Relaxed point defects in TiTa4C5 (I4/m)

Each is one defect in a periodic cell, named by the atoms that it adds and removes. Nearby atoms may have rearranged, and its site needn't be the most stable one. Unless it was free, the lattice is the bulk crystal's, which may come from another functional.

One interstitial H atom (C10HTa8Ti2), relaxed in r2SCAN with the lattice free:
21
Lattice="-3.5258 -3.5203 -2.2445 7.0689 -0.0053 4.47 -17.631 -10.5316 -2.2877" pbc="T T T"
C -16.925 -12.649 -2.284
Ti -17.481 -10.526 -2.257
C -15.51 -9.848 -2.285
Ta -13.419 -9.113 -2.292
C -11.273 -8.448 -2.282
Ta -9.16 -7.736 -2.206
Ta -12.703 -11.28 -0.191
C -10.568 -10.558 -0.054
C -9.153 -7.727 -0.051
Ta -11.292 -8.475 -0.046
Ti -7.036 -7.012 -0.04
C -4.941 -6.336 -0.034
Ta -2.87 -5.501 0.01
C -3.525 -3.495 -0.015
Ta -1.388 -2.838 0.014
H 1.906 -3.46 1.641
Ta -4.916 -6.329 2.17
C -2.831 -5.604 2.203
Ta -0.714 -4.983 2.196
C 1.41 -4.264 2.245
C 2.844 -1.459 2.224
